Relaxed structures from a DFT study of Si at the Σ3 (110) twist grain boundary in bcc Mo

They can include metastable forms and reference structures, such as a clean host or a free molecule. Learned potentials proposed many of the starting structures, and made any amorphous part.

A periodic cell (Mo155Si), relaxed in r2SCAN with the first 24 atoms held:
156
Lattice="7.7178 5.4573 0 -7.7178 5.4573 0 -1.2939 -1.0299 29.1011" pbc="T T T"
Mo -3.859 4.106 0.008
Mo 3.859 4.106 0.008
Mo -3.859 6.834 0.008
Mo 3.859 6.834 0.008
Mo -1.278 2.285 0.075
Mo 1.276 3.164 0.08
Mo -1.278 5.014 0.075
Mo 6.44 5.014 0.075
Mo -6.442 5.892 0.08
Mo 1.276 5.893 0.08
Mo -1.278 7.742 0.075
Mo 1.276 8.621 0.08
Mo -3.873 1.317 26.81
Mo 1.288 2.204 26.816
Mo -3.873 4.046 26.81
Mo 3.845 4.046 26.81
Mo -6.43 4.932 26.816
Mo 1.288 4.933 26.816
Mo -3.873 6.774 26.81
Mo 1.288 7.661 26.816
Mo -1.293 0.379 26.88
Mo -1.293 3.108 26.88
Mo -1.293 5.836 26.88
Mo -1.293 8.565 26.88
Mo -0.002 1.369 2.289
Mo 2.573 2.284 2.274
Mo -2.575 3.188 2.275
Mo -0.002 4.098 2.287
Mo -5.145 5.012 2.275
Mo 2.572 5.013 2.275
Mo -2.576 5.916 2.276
Mo 5.141 5.917 2.275
Mo -0.002 6.826 2.287
Mo 2.573 7.742 2.275
Mo -2.576 8.646 2.275
Mo -0.002 9.555 2.287
Mo -1.291 2.291 4.505
Mo 1.285 3.195 4.505
Mo -3.862 4.106 4.5
Mo 3.856 4.106 4.501
Mo -1.29 5.02 4.506
Mo 6.427 5.019 4.506
Mo -6.434 5.923 4.505
Mo 1.284 5.923 4.503
Mo -3.862 6.835 4.499
Mo 3.856 6.835 4.5
Mo -1.29 7.749 4.505
Mo 1.284 8.651 4.504
Mo -0.006 1.386 6.737
Mo 2.57 2.294 6.738
Mo -2.582 3.207 6.736
Mo -0.005 4.114 6.736
Mo -5.148 5.023 6.739
Mo 2.571 5.025 6.738
Mo -2.58 5.936 6.733
Mo 5.138 5.935 6.735
Mo -0.006 6.844 6.739
Mo 2.569 7.75 6.736
Mo -2.581 8.663 6.735
Mo -0.006 9.572 6.737
Mo -1.292 2.305 8.97
Mo 1.28 3.212 8.962
Mo -3.866 4.122 8.965
Mo 3.852 4.123 8.973
Mo -1.296 5.034 8.969
Mo 6.425 5.035 8.967
Mo -6.438 5.939 8.967
Mo 1.28 5.939 8.966
Mo -3.867 6.851 8.975
Mo 3.853 6.854 8.975
Mo -1.293 7.767 8.969
Mo 1.282 8.671 8.969
Mo -0.007 1.407 11.175
Mo 2.565 2.308 11.192
Mo -2.584 3.215 11.2
Mo -0.014 4.132 11.183
Mo -5.155 5.042 11.204
Mo 2.562 5.038 11.194
Mo -2.585 5.947 11.191
Mo 5.136 5.951 11.201
Mo -0.009 6.865 11.183
Mo 2.563 7.768 11.196
Mo -2.576 8.684 11.201
Mo -0.006 9.599 11.195
Mo -1.263 2.332 13.424
Mo 1.269 3.231 13.384
Mo -3.87 4.105 13.446
Mo 3.847 4.104 13.44
Mo -1.289 5.072 13.384
Mo 6.428 5.098 13.416
Mo 1.267 5.949 13.394
Mo -6.461 5.975 13.432
Mo -3.868 6.839 13.442
Mo 3.84 6.832 13.447
Mo -1.291 7.8 13.388
Mo 1.263 8.685 13.401
Si -0.022 1.291 15.694
Mo -2.592 2.16 15.744
Mo 2.526 3.028 15.735
Mo -0.014 4.01 15.687
Mo -2.603 4.899 15.736
Mo 5.119 4.885 15.74
Mo 2.562 5.786 15.747
Mo -0.019 6.749 15.685
Mo -2.605 7.622 15.736
Mo -0.025 9.485 15.693
Mo -5.152 3.041 15.754
Mo -5.161 5.775 15.762
Mo -1.304 0.357 17.938
Mo 1.264 2.166 17.942
Mo -1.291 3.062 17.919
Mo -3.873 3.983 17.947
Mo 3.839 3.985 17.948
Mo -6.461 4.917 17.928
Mo 1.261 4.909 17.936
Mo -1.307 5.813 17.937
Mo 1.267 7.632 17.94
Mo -1.299 8.53 17.939
Mo -3.872 6.712 17.952
Mo 3.838 6.714 17.953
Mo -0.017 1.271 20.16
Mo -2.586 2.184 20.163
Mo -5.166 3.094 20.152
Mo 2.555 3.088 20.158
Mo -0.015 4 20.153
Mo -2.579 4.903 20.152
Mo 5.131 4.91 20.16
Mo -5.158 5.814 20.162
Mo 2.558 5.816 20.16
Mo -0.017 6.728 20.155
Mo -2.587 7.642 20.161
Mo -0.019 9.459 20.154
Mo -1.297 0.371 22.396
Mo -3.868 1.282 22.385
Mo 1.27 2.187 22.392
Mo -1.298 3.1 22.396
Mo -3.87 4.012 22.391
Mo 3.847 4.013 22.398
Mo -6.447 4.916 22.392
Mo 1.272 4.914 22.389
Mo -1.298 5.828 22.394
Mo -3.872 6.742 22.385
Mo 1.271 7.646 22.39
Mo -1.3 8.558 22.393
Mo -0.011 1.294 24.614
Mo -2.58 2.196 24.616
Mo -5.155 3.11 24.602
Mo 2.563 3.111 24.603
Mo -7.728 4.023 24.617
Mo -0.012 4.023 24.616
Mo -2.581 4.926 24.614
Mo 5.137 4.924 24.614
Mo -5.155 5.841 24.605
Mo 2.56 5.843 24.609
Mo -0.011 6.751 24.614
Mo -2.578 7.652 24.619

A periodic cell (Mo155Si), relaxed in r2SCAN with the first 24 atoms held:
156
Lattice="7.7178 5.4573 0 -7.7178 5.4573 0 -1.2939 -1.0299 29.1011" pbc="T T T"
Mo -3.859 4.106 0.008
Mo 3.859 4.106 0.008
Mo -3.859 6.834 0.008
Mo 3.859 6.834 0.008
Mo -1.278 2.285 0.075
Mo 1.276 3.164 0.08
Mo -1.278 5.014 0.075
Mo 6.44 5.014 0.075
Mo -6.442 5.892 0.08
Mo 1.276 5.893 0.08
Mo -1.278 7.742 0.075
Mo 1.276 8.621 0.08
Mo -3.873 1.317 26.81
Mo 1.288 2.204 26.816
Mo -3.873 4.046 26.81
Mo 3.845 4.046 26.81
Mo -6.43 4.932 26.816
Mo 1.288 4.933 26.816
Mo -3.873 6.774 26.81
Mo 1.288 7.661 26.816
Mo -1.293 0.379 26.88
Mo -1.293 3.108 26.88
Mo -1.293 5.836 26.88
Mo -1.293 8.565 26.88
Mo 0 1.361 2.291
Mo 2.575 2.276 2.276
Mo -2.575 3.181 2.277
Mo 0 4.09 2.289
Mo -5.142 5.004 2.278
Mo 2.575 5.005 2.277
Mo -2.572 5.911 2.27
Mo 5.144 5.909 2.276
Mo 0 6.818 2.291
Mo 2.573 7.731 2.271
Mo -2.574 8.637 2.277
Mo 0 9.548 2.289
Mo -1.287 2.274 4.507
Mo 1.287 3.179 4.506
Mo -3.859 4.091 4.49
Mo 3.859 4.092 4.502
Mo -1.289 5.001 4.509
Mo 6.43 5.003 4.507
Mo -6.431 5.909 4.506
Mo 1.288 5.907 4.506
Mo -3.861 6.82 4.505
Mo 3.86 6.821 4.505
Mo -1.289 7.733 4.507
Mo 1.288 8.639 4.508
Mo -0.001 1.363 6.734
Mo 2.574 2.274 6.736
Mo -2.576 3.184 6.743
Mo -0.002 4.09 6.734
Mo -5.143 4.998 6.744
Mo 2.568 4.991 6.747
Mo -2.579 5.909 6.736
Mo 5.142 5.908 6.734
Mo -0.001 6.82 6.734
Mo 2.577 7.731 6.737
Mo -2.57 8.649 6.745
Mo 0 9.549 6.734
Mo -1.298 2.27 8.953
Mo 1.273 3.16 8.992
Mo -3.861 4.091 8.968
Mo 3.858 4.091 8.964
Mo -1.289 5.011 8.962
Mo 6.441 5.022 8.992
Mo -6.423 5.913 8.952
Mo 1.287 5.91 8.962
Mo -3.856 6.819 8.965
Mo 3.854 6.82 8.965
Mo -1.29 7.73 8.962
Mo 1.286 8.629 8.96
Si -0.002 1.363 11.182
Mo 2.582 2.276 11.175
Mo -2.563 3.168 11.182
Mo -0.014 4.099 11.165
Mo -5.159 5.012 11.182
Mo 2.574 5.009 11.187
Mo -2.576 5.914 11.188
Mo 5.133 5.904 11.176
Mo -0.002 6.821 11.174
Mo 2.572 7.724 11.188
Mo -2.579 8.63 11.187
Mo 0.01 9.544 11.164
Mo 1.252 3.124 13.33
Mo 6.463 5.063 13.325
Mo -1.292 2.285 13.374
Mo -1.275 5.022 13.373
Mo -6.429 5.905 13.377
Mo 1.277 5.892 13.384
Mo -3.857 6.803 13.444
Mo 3.854 6.809 13.446
Mo -1.28 7.754 13.379
Mo 1.274 8.624 13.377
Mo -3.861 4.078 13.453
Mo 3.855 4.077 13.451
Mo -0.002 1.314 15.67
Mo -2.583 2.228 15.733
Mo -5.143 3.105 15.742
Mo 2.566 3.113 15.717
Mo -0.001 4.037 15.665
Mo -2.582 4.947 15.734
Mo 5.146 4.942 15.708
Mo -5.143 5.826 15.736
Mo 2.584 5.839 15.75
Mo -0.003 6.772 15.673
Mo -2.592 7.672 15.743
Mo -0.005 9.507 15.666
Mo -1.292 0.392 17.927
Mo 1.283 2.213 17.927
Mo -1.286 3.117 17.933
Mo -3.862 4.029 17.945
Mo 3.856 4.029 17.94
Mo -6.44 4.946 17.933
Mo 1.279 4.942 17.932
Mo -1.288 5.846 17.934
Mo -3.862 6.762 17.945
Mo 3.857 6.753 17.945
Mo 1.278 7.674 17.935
Mo -1.288 8.578 17.932
Mo -0.005 1.302 20.151
Mo -2.574 2.215 20.158
Mo -5.151 3.118 20.157
Mo 2.566 3.119 20.157
Mo -0.004 4.03 20.15
Mo -2.574 4.943 20.158
Mo 5.144 4.942 20.157
Mo -5.151 5.847 20.158
Mo 2.567 5.847 20.156
Mo -0.005 6.76 20.151
Mo -2.575 7.671 20.156
Mo -0.007 9.489 20.15
Mo -1.291 0.391 22.396
Mo -3.863 1.304 22.39
Mo 1.278 2.208 22.39
Mo -1.29 3.12 22.396
Mo -3.863 4.033 22.391
Mo 3.855 4.033 22.388
Mo -6.44 4.937 22.39
Mo 1.278 4.936 22.39
Mo -1.291 5.849 22.395
Mo -3.863 6.762 22.39
Mo 1.278 7.665 22.389
Mo -1.291 8.578 22.396
Mo -0.008 1.304 24.615
Mo -2.576 2.207 24.615
Mo -5.152 3.122 24.604
Mo 2.565 3.122 24.604
Mo -7.725 4.032 24.615
Mo -0.008 4.032 24.615
Mo -2.576 4.936 24.614
Mo 5.141 4.936 24.615
Mo -5.152 5.851 24.604
Mo 2.566 5.851 24.603
Mo -0.007 6.761 24.614
Mo -2.576 7.665 24.615

A slab (Mo155Si), relaxed in r2SCAN with the first 24 atoms held:
156
Lattice="7.7178 5.4573 0 -7.7178 5.4573 0 0 0 39.62" pbc="T T F"
Mo 1.286 2.173 17.513
Mo -3.873 4.019 17.513
Mo 3.845 4.019 17.513
Mo -6.432 4.901 17.513
Mo 1.286 4.902 17.513
Mo -3.873 6.747 17.513
Mo 3.845 6.748 17.513
Mo 1.286 7.63 17.513
Mo -1.294 3.096 17.575
Mo -1.294 5.824 17.575
Mo 6.424 5.825 17.575
Mo -1.294 8.553 17.575
Mo 2.565 3.096 19.814
Mo -5.153 5.824 19.814
Mo 2.565 5.825 19.814
Mo 2.565 8.553 19.814
Mo -0.017 2.171 19.882
Mo -2.57 4.021 19.882
Mo 5.148 4.021 19.882
Mo -0.017 4.9 19.882
Mo -2.57 6.75 19.882
Mo 5.148 6.75 19.882
Mo -0.017 7.628 19.882
Mo -0.017 10.357 19.882
Mo -0.007 1.278 6.5
Mo -2.579 2.184 6.5
Mo 2.566 3.095 6.501
Mo -0.007 4.006 6.5
Mo -2.578 4.913 6.5
Mo 5.139 4.913 6.5
Mo -5.152 5.824 6.501
Mo 2.566 5.824 6.501
Mo -0.007 6.735 6.5
Mo -2.579 7.642 6.5
Mo 2.566 8.553 6.501
Mo -0.007 9.464 6.5
Mo 1.28 2.186 8.619
Mo -1.293 3.095 8.621
Mo -3.865 4.005 8.619
Mo 3.852 4.005 8.619
Mo -6.438 4.915 8.619
Mo 1.28 4.915 8.619
Mo -1.293 5.824 8.621
Mo 6.425 5.824 8.621
Mo -3.865 6.734 8.619
Mo 3.852 6.734 8.619
Mo 1.28 7.643 8.619
Mo -1.293 8.553 8.621
Mo -0.008 1.276 10.858
Mo -2.578 2.186 10.858
Mo 2.566 3.096 10.859
Mo -0.008 4.005 10.858
Mo -2.578 4.915 10.858
Mo 5.14 4.915 10.858
Mo -5.152 5.824 10.859
Mo 2.566 5.824 10.859
Mo -0.008 6.733 10.858
Mo -2.578 7.644 10.858
Mo 2.566 8.553 10.859
Mo -0.008 9.462 10.858
Mo 1.278 2.183 13.091
Mo -1.293 3.096 13.097
Mo -3.864 4.008 13.091
Mo 3.854 4.008 13.091
Mo -6.44 4.912 13.091
Mo 1.278 4.912 13.091
Mo -1.293 5.824 13.097
Mo 6.425 5.824 13.097
Mo -3.864 6.737 13.091
Mo 3.854 6.737 13.091
Mo 1.278 7.641 13.091
Mo -1.293 8.553 13.097
Mo -0.009 1.279 15.316
Mo -2.578 2.184 15.316
Mo 2.565 3.096 15.305
Mo -0.009 4.008 15.316
Mo -2.578 4.913 15.316
Mo 5.14 4.912 15.316
Mo -5.152 5.824 15.305
Mo 2.565 5.824 15.304
Mo -0.009 6.736 15.316
Mo -2.578 7.641 15.316
Mo 2.566 8.553 15.305
Mo -0.009 9.465 15.316
Mo 1.281 1.279 22.076
Mo -1.293 3.096 22.087
Mo 1.282 4.007 22.08
Mo -3.868 4.913 22.076
Mo 3.851 4.914 22.075
Mo -1.293 5.824 22.092
Mo 6.425 5.825 22.093
Mo 1.281 6.737 22.078
Mo -3.869 7.642 22.081
Mo 3.849 7.642 22.08
Mo -1.294 8.551 22.087
Mo 1.281 9.466 22.08
Mo -0.004 2.184 24.308
Mo 2.568 3.1 24.293
Mo -2.581 4.008 24.308
Mo 5.137 4.008 24.309
Mo -0.005 4.913 24.305
Mo -5.153 5.825 24.302
Mo 2.565 5.824 24.302
Mo -2.58 6.738 24.306
Mo 5.137 6.736 24.306
Mo -0.004 7.641 24.308
Mo 2.566 8.553 24.299
Mo -0.008 10.366 24.299
Mo 1.281 1.276 26.522
Mo -1.294 3.097 26.533
Mo 1.281 4.003 26.541
Mo -3.865 4.914 26.533
Mo 3.849 4.914 26.536
Mo -1.292 5.826 26.536
Mo 6.426 5.826 26.54
Mo 1.281 6.733 26.532
Mo -3.868 7.643 26.54
Mo 3.85 7.643 26.535
Mo -1.291 8.555 26.537
Mo 1.282 9.463 26.541
Mo -2.578 4.005 28.746
Mo -0.003 2.182 28.767
Mo 2.564 3.093 28.765
Mo 5.139 4.006 28.768
Mo -0.003 4.919 28.757
Mo -5.154 5.828 28.766
Mo 2.571 5.832 28.776
Mo -2.58 6.738 28.759
Mo 5.141 6.731 28.759
Mo -0.012 7.636 28.778
Mo 2.563 8.549 28.756
Mo -0.004 10.375 28.767
Mo 1.28 1.277 31.019
Mo -1.276 3.09 30.959
Mo 1.286 4.011 31.007
Mo -3.881 4.921 30.96
Mo 3.857 4.917 31.015
Mo -1.313 5.794 31.02
Mo 6.42 5.816 31.014
Mo 1.28 6.734 31.01
Mo -3.86 7.651 31.014
Mo 3.873 7.674 31.021
Mo -1.296 8.55 31.015
Mo 1.274 9.456 31.008
Mo -0.013 2.199 33.125
Mo 2.576 3.111 33.13
Si -2.578 4.006 33.136
Mo 5.139 4.006 33.148
Mo -0.021 4.925 33.113
Mo -5.142 5.81 33.127
Mo 2.56 5.81 33.135
Mo -2.574 6.709 33.106
Mo 5.135 6.761 33.105
Mo 0.002 7.655 33.135
Mo 2.582 8.542 33.113
Mo -0.015 10.356 33.129
